Relaxed structures: F-43m AlP(110) on R3m MoS2(0001)

5 cells of AlP(110) on 12 of MoS2(0001), with [1-1-1] along [1-210]; the film is strained by +0.7% and −1.3% in the plane and +0.3% along its normal. The learned potential PET-MAD placed the film on the substrate, for up to three pairs of terminations. DFT then relaxed up to 6 Å on each side of the interface, with the rest of the substrate held and the rest of the film rigid, and the same atoms of each slab alone.

The interface (50 Al, 48 Mo, 50 P and 96 S atoms), relaxed in r2SCAN+rVV10:
244
Lattice="-9.5327 0 0 3.1776 -11.0074 0 0 0 56" pbc="T T F"
S -4.768 -10.081 6.728
S -1.591 -10.081 6.728
S 1.587 -10.081 6.728
S -6.357 -7.329 6.728
S -3.18 -7.329 6.728
S -0.002 -7.329 6.728
S -7.946 -4.577 6.728
S -4.768 -4.577 6.728
S -1.591 -4.577 6.728
S -6.357 -1.825 6.728
S -3.18 -1.825 6.728
S -0.002 -1.825 6.728
Mo -3.18 -10.999 8.283
Mo -0.002 -10.999 8.283
Mo 3.175 -10.999 8.283
Mo -4.769 -8.247 8.283
Mo -1.591 -8.247 8.283
Mo 1.586 -8.247 8.283
Mo -6.358 -5.495 8.283
Mo -3.18 -5.495 8.283
Mo -0.002 -5.495 8.283
Mo -7.946 -2.743 8.283
Mo -4.769 -2.743 8.283
Mo -1.591 -2.743 8.283
S -4.768 -10.08 9.837
S -1.591 -10.08 9.837
S 1.587 -10.08 9.837
S -6.357 -7.328 9.837
S -3.179 -7.328 9.837
S -0.002 -7.328 9.837
S -7.946 -4.576 9.837
S -4.768 -4.576 9.837
S -1.591 -4.576 9.837
S -6.357 -1.824 9.837
S -3.179 -1.824 9.837
S -0.002 -1.824 9.837
S -4.766 -8.255 12.872
S -1.589 -8.255 12.872
S 1.589 -8.255 12.872
S -6.355 -5.504 12.872
S -3.178 -5.504 12.872
S 0 -5.504 12.872
S -7.944 -2.752 12.872
S -4.766 -2.752 12.872
S -1.589 -2.752 12.872
S -6.355 0 12.872
S -3.178 0 12.872
S 0 0 12.872
Mo -6.355 -9.173 14.426
Mo -3.178 -9.173 14.426
Mo 0 -9.173 14.426
Mo -4.766 -6.421 14.426
Mo -1.589 -6.421 14.426
Mo 1.589 -6.421 14.426
Mo -6.355 -3.669 14.426
Mo -3.178 -3.669 14.426
Mo 0 -3.669 14.426
Mo -7.944 -0.917 14.426
Mo -4.766 -0.917 14.426
Mo -1.589 -0.917 14.426
S -4.766 -8.255 15.981
S -1.589 -8.255 15.981
S 1.589 -8.255 15.981
S -6.355 -5.504 15.981
S -3.178 -5.504 15.981
S 0 -5.504 15.981
S -7.944 -2.752 15.981
S -4.766 -2.752 15.981
S -1.589 -2.752 15.981
S -6.355 0 15.981
S -3.178 0 15.981
S 0 0 15.981
S -6.355 -9.173 19.075
S -3.178 -9.173 19.075
S 0 -9.173 19.075
S -4.766 -6.421 19.075
S -1.589 -6.421 19.075
S 1.589 -6.421 19.075
S -6.355 -3.669 19.075
S -3.178 -3.669 19.075
S 0 -3.669 19.075
S -7.944 -0.917 19.075
S -4.766 -0.917 19.075
S -1.589 -0.917 19.075
Mo -4.766 -10.09 20.629
Mo -1.589 -10.09 20.629
Mo 1.589 -10.09 20.629
Mo -6.355 -7.338 20.629
Mo -3.178 -7.338 20.629
Mo 0 -7.338 20.629
Mo -7.944 -4.586 20.629
Mo -4.766 -4.586 20.629
Mo -1.589 -4.586 20.629
Mo -6.355 -1.835 20.629
Mo -3.178 -1.835 20.629
Mo 0 -1.835 20.629
S -6.355 -9.173 22.184
S -3.178 -9.173 22.184
S 0 -9.173 22.184
S -4.766 -6.421 22.184
S -1.589 -6.421 22.184
S 1.589 -6.421 22.184
S -6.355 -3.669 22.184
S -3.178 -3.669 22.184
S 0 -3.669 22.184
S -7.944 -0.917 22.184
S -4.766 -0.917 22.184
S -1.589 -0.917 22.184
S -4.764 -10.096 25.233
S -1.603 -10.097 25.227
S 1.589 -10.1 25.209
S -0.008 -7.351 25.209
S -6.344 -7.341 25.228
S -3.184 -7.346 25.234
S -7.941 -4.596 25.219
S -4.772 -4.589 25.235
S -1.599 -4.596 25.216
S -6.353 -1.839 25.238
S -3.186 -1.845 25.218
S 0.004 -1.843 25.217
Mo -4.768 -8.265 26.792
Mo -1.589 -8.263 26.78
Mo 1.588 -8.261 26.756
Mo -6.359 -5.51 26.786
Mo -3.182 -5.508 26.781
Mo -0.006 -5.516 26.76
Mo -7.948 -2.762 26.776
Mo -4.765 -2.758 26.792
Mo -1.588 -2.758 26.764
Mo -6.36 -0.007 26.793
Mo -3.181 -0.006 26.762
Mo -0.005 -0.011 26.772
S -4.782 -10.107 28.338
S -1.582 -10.097 28.343
S 1.58 -10.089 28.308
S -6.366 -7.351 28.344
S -3.173 -7.339 28.337
S 0.01 -7.349 28.311
S -7.964 -4.601 28.313
S -4.768 -4.595 28.349
S -1.585 -4.589 28.328
S -3.162 -1.833 28.313
S -0.004 -1.846 28.331
S -6.363 -1.846 28.351
P 2.321 -10.971 31.512
P -4.036 -8.761 31.512
P -0.875 -6.551 31.521
P -7.209 -4.367 31.527
P -4.041 -2.169 31.524
Al -6.271 -8.941 32.08
Al -3.106 -6.734 32.091
Al 0.085 -4.536 32.094
Al -6.275 -2.337 32.082
Al -3.093 -0.142 32.085
Al -3.327 -9.728 33.544
Al -0.149 -7.527 33.543
P -0.95 -9.744 33.626
P -7.306 -7.541 33.627
Al -6.503 -5.323 33.561
P -4.13 -5.337 33.641
Al -3.327 -3.123 33.556
P -0.95 -3.135 33.635
P -7.306 -0.936 33.629
Al -0.147 -0.92 33.551
P 2.248 -10.866 35.547
P -4.108 -8.668 35.544
P -0.929 -6.467 35.545
P -4.107 -2.059 35.55
Al -0.132 -10.844 35.578
Al -6.488 -8.643 35.577
Al -3.307 -6.447 35.582
P -7.289 -4.261 35.553
Al -0.134 -4.243 35.58
Al -6.486 -2.039 35.578
Al -3.315 -9.739 37.504
P -0.942 -9.75 37.505
P -7.298 -7.548 37.505
Al -0.137 -7.537 37.504
Al -6.492 -5.336 37.504
P -4.12 -5.347 37.505
Al -3.315 -3.135 37.504
P -0.942 -3.145 37.505
P -7.298 -0.944 37.505
Al -0.137 -0.933 37.504
P 2.235 -10.851 39.443
Al -0.137 -10.84 39.442
Al -6.492 -8.638 39.442
P -4.12 -8.649 39.443
Al -3.315 -6.437 39.442
P -0.942 -6.448 39.443
P -7.298 -4.246 39.443
Al -0.137 -4.235 39.442
Al -6.492 -2.034 39.442
P -4.12 -2.045 39.443
Al -3.315 -9.739 41.38
P -0.942 -9.75 41.381
P -7.298 -7.548 41.381
Al -0.137 -7.537 41.38
Al -6.492 -5.336 41.38
P -4.12 -5.347 41.381
Al -3.315 -3.135 41.38
P -0.942 -3.145 41.381
P -7.298 -0.944 41.381
Al -0.137 -0.933 41.38
P 2.235 -10.851 43.319
Al -0.137 -10.84 43.318
Al -6.492 -8.638 43.318
P -4.12 -8.649 43.319
Al -3.315 -6.437 43.318
P -0.942 -6.448 43.319
P -7.298 -4.246 43.319
Al -0.137 -4.235 43.318
Al -6.492 -2.034 43.318
P -4.12 -2.045 43.319
Al -3.304 -9.754 45.229
Al -0.127 -7.552 45.229
Al -6.482 -5.351 45.229
Al -3.304 -3.15 45.229
Al -0.127 -0.948 45.229
P -0.927 -9.77 45.271
P -7.282 -7.568 45.271
P -4.105 -5.367 45.271
P -0.927 -3.165 45.271
P -7.282 -0.964 45.271
P 2.235 -10.853 47.172
P -4.12 -8.652 47.172
P -0.943 -6.45 47.172
P -7.298 -4.249 47.172
P -4.12 -2.047 47.172
Al -0.139 -10.844 47.267
Al -6.494 -8.643 47.267
Al -3.317 -6.441 47.267
Al -0.139 -4.239 47.267
Al -6.495 -2.038 47.267
Al -3.074 -10.071 48.689
Al 0.104 -7.869 48.689
Al -6.251 -5.668 48.689
Al -3.074 -3.466 48.689
Al 0.104 -1.265 48.689
P -0.854 -9.871 49.297
P -7.21 -7.669 49.297
P -4.032 -5.468 49.297
P -0.854 -3.266 49.297
P -7.21 -1.065 49.297

The strained slab of F-43m AlP(110) alone (50 Al and 50 P atoms), relaxed in r2SCAN+rVV10:
100
Lattice="-9.5327 0 0 3.1776 -11.0074 0 0 0 32" pbc="T T F"
P 2.316 -10.965 7.113
P -4.039 -8.764 7.113
P -0.861 -6.563 7.114
P -7.217 -4.362 7.114
P -4.039 -2.161 7.113
Al -6.256 -8.963 7.722
Al -3.078 -6.762 7.723
Al 0.099 -4.561 7.722
Al -6.256 -2.359 7.723
Al -3.079 -0.158 7.723
Al -3.322 -9.736 9.143
Al -0.144 -7.534 9.144
Al -6.499 -5.333 9.144
Al -3.322 -3.131 9.144
Al -0.144 -0.929 9.143
P -0.949 -9.746 9.241
P -7.303 -7.546 9.24
P -4.126 -5.343 9.241
P -0.949 -3.142 9.24
P -7.304 -0.941 9.241
P 2.246 -10.865 11.142
P -4.108 -8.663 11.141
P -0.931 -6.462 11.142
P -7.286 -4.26 11.142
P -4.108 -2.058 11.142
Al -0.13 -10.847 11.182
Al -6.485 -8.646 11.182
Al -3.308 -6.444 11.182
Al -0.13 -4.242 11.182
Al -6.485 -2.041 11.183
Al -3.321 -9.737 13.094
P -0.949 -9.748 13.094
P -7.304 -7.546 13.094
Al -0.143 -7.535 13.094
Al -6.498 -5.334 13.094
P -4.126 -5.345 13.094
Al -3.321 -3.132 13.094
P -0.949 -3.143 13.094
P -7.304 -0.942 13.094
Al -0.143 -0.931 13.094
Al -0.143 -10.838 15.032
P 2.229 -10.848 15.032
Al -6.498 -8.636 15.032
P -4.126 -8.647 15.032
Al -3.321 -6.434 15.032
P -0.949 -6.445 15.032
P -7.304 -4.244 15.032
Al -0.143 -4.233 15.032
Al -6.498 -2.031 15.032
P -4.126 -2.042 15.032
Al -3.321 -9.737 16.97
P -0.949 -9.748 16.97
P -7.304 -7.546 16.97
Al -0.143 -7.535 16.97
Al -6.498 -5.334 16.97
P -4.126 -5.345 16.97
Al -3.321 -3.132 16.97
P -0.949 -3.143 16.97
P -7.304 -0.942 16.97
Al -0.143 -0.931 16.97
Al -0.143 -10.838 18.908
P 2.229 -10.848 18.908
Al -6.498 -8.636 18.908
P -4.126 -8.647 18.908
Al -3.321 -6.434 18.908
P -0.949 -6.445 18.908
P -7.304 -4.244 18.908
Al -0.143 -4.233 18.908
Al -6.498 -2.031 18.908
P -4.126 -2.042 18.908
Al -3.31 -9.752 20.819
Al -0.133 -7.55 20.819
Al -6.488 -5.349 20.819
Al -3.31 -3.147 20.819
Al -0.133 -0.946 20.819
P -0.933 -9.767 20.861
P -7.288 -7.566 20.861
P -4.111 -5.364 20.861
P -0.933 -3.163 20.861
P -7.288 -0.961 20.861
P 2.229 -10.851 22.761
P -4.126 -8.649 22.761
P -0.949 -6.448 22.761
P -7.304 -4.246 22.761
P -4.126 -2.045 22.761
Al -0.146 -10.842 22.857
Al -6.501 -8.64 22.857
Al -3.323 -6.439 22.857
Al -0.146 -4.237 22.857
Al -6.501 -2.036 22.857
Al -3.08 -10.068 24.279
Al 0.098 -7.867 24.279
Al -6.257 -5.665 24.279
Al -3.08 -3.464 24.279
Al 0.098 -1.262 24.279
P -0.861 -9.868 24.887
P -7.216 -7.667 24.887
P -4.038 -5.465 24.887
P -0.861 -3.264 24.887
P -7.216 -1.062 24.887
